Relaxed structures from a DFT study of the aqueous cleavage of the Si-F bond of SiH3-F by water (helped by HF); 3 further explicit waters

They can include metastable forms and fragments. Learned potentials proposed many of the starting structures.

The reactants' complex (2 F, 12 H, 4 O and 1 Si atoms, singlet), relaxed in B3LYP-D4 in a continuum of water:
19
pbc="F F F"
Si 0.238 1.969 -1.498
F 0.49 2.267 -3.113
O -1.741 -1.996 -0.204
F -2.279 -0.067 1.107
O -0.077 1.471 0.905
O 1.982 -0.332 1.203
O 0.881 -2.345 -0.265
H 0.117 0.501 -1.468
H -1.006 2.715 -1.236
H 1.456 2.529 -0.887
H -2.051 -0.916 0.551
H -2.12 -2.802 0.181
H -0.917 0.978 1.05
H -0.127 2.254 1.475
H -0.746 -2.139 -0.232
H 2.09 -0.576 2.135
H 1.27 0.352 1.197
H 1.227 -2.24 -1.165
H 1.314 -1.625 0.265

The products' complex (2 F, 12 H, 4 O and 1 Si atoms, singlet), relaxed in B3LYP-D4 in a continuum of water:
19
pbc="F F F"
Si -2.257 2.115 -0.855
F -0.286 -0.991 -1.987
O 2.572 0.122 0.316
F 1.386 -2.011 -0.792
O -1.233 0.876 -0.428
O 0.121 -2.189 1.567
O 0.341 0.361 1.549
H -2.432 2.929 0.367
H -1.663 2.935 -1.94
H -3.562 1.578 -1.31
H 2.756 0.8 -0.353
H 2.27 -0.674 -0.187
H 0.513 -1.487 -1.432
H -0.932 0.193 -1.087
H 0.646 -2.643 2.245
H 0.196 -0.651 1.681
H 0.622 -2.297 0.722
H -0.322 0.635 0.828
H 1.265 0.4 1.094

An intermediate (2 F, 12 H, 4 O and 1 Si atoms, singlet), relaxed in B3LYP-D4 in a continuum of water:
19
pbc="F F F"
Si -1.97 -0.298 -0.169
F -2 0.515 -1.768
O 0.424 1.008 -2.775
F -1.933 -1.114 1.444
O 0.335 -0.855 2.742
O 1.98 -0.216 -0.973
O 1.656 0.729 1.307
H -1.39 0.923 0.446
H -3.441 -0.478 -0.22
H -1.074 -1.35 -0.712
H 0.567 1.967 -2.793
H -0.533 -1.02 2.29
H 1.7 -1.146 -0.987
H 1.405 0.246 -1.649
H 0.768 -1.721 2.809
H 1.771 0.323 0.327
H -0.501 0.889 -2.451
H 1.126 1.543 1.23
H 1.109 0.055 1.903

An intermediate (2 F, 12 H, 4 O and 1 Si atoms, singlet), relaxed in B3LYP-D4 in a continuum of water:
19
pbc="F F F"
Si -0.367 0.781 -2.21
F -1.587 0.965 -3.331
O 0.926 -2.171 0.093
F -1.345 0.162 2.564
O -1.464 -1.813 1.203
O 1.363 0.449 -0.56
O 0.643 1.799 1.642
H 0.158 2.156 -2.125
H 0.501 -0.202 -2.882
H -1.121 0.3 -1.039
H 1.198 -1.247 -0.13
H 1.584 -2.485 0.733
H 2.248 0.722 -0.849
H -2.076 -1.672 0.463
H -0.567 -1.978 0.784
H 1.156 0.992 0.251
H 0.251 2.659 1.424
H -1.403 -0.681 1.97
H -0.098 1.263 2

An intermediate (2 F, 12 H, 4 O and 1 Si atoms, singlet), relaxed in B3LYP-D4 in a continuum of water:
19
pbc="F F F"
Si 0.78 -0.304 1.335
F 1.864 -1.649 0.831
O -1.401 1.392 -0.828
F -2.371 0.581 3.063
O -0.456 1.07 1.687
O 1.308 -1.833 -1.786
O -0.01 0.192 -2.53
H -0.387 -1.114 0.911
H 1.507 0.603 0.41
H 1.246 -0.381 2.74
H -1.097 1.324 0.12
H -2.311 1.053 -0.836
H -1.55 0.793 2.485
H -0.06 1.903 1.988
H 1.564 -1.852 -0.831
H 0.636 0.835 -2.873
H 0.799 -2.646 -1.936
H 0.52 -0.638 -2.175
H -0.582 0.67 -1.776
